Relaxed crystal structures

ZrSe (Fm-3m), no spin, relaxed in r2SCAN:
{"group": "Fm-3m", "cell": {"a": 5.473}, "sites": [["Zr", "4a", 0, 0, 0], ["Se", "4b", 0.5, 0.5, 0.5]]}

ZrTiC2 (R-3m), relaxed in PBEsol:
{"group": "R-3m", "cell": {"a": 3.182, "c": 15.499}, "sites": [["Zr", "3a", 0, 0, 0], ["Ti", "3b", 0, 0, 0.5], ["C", "6c", 0, 0, 0.2445]]}
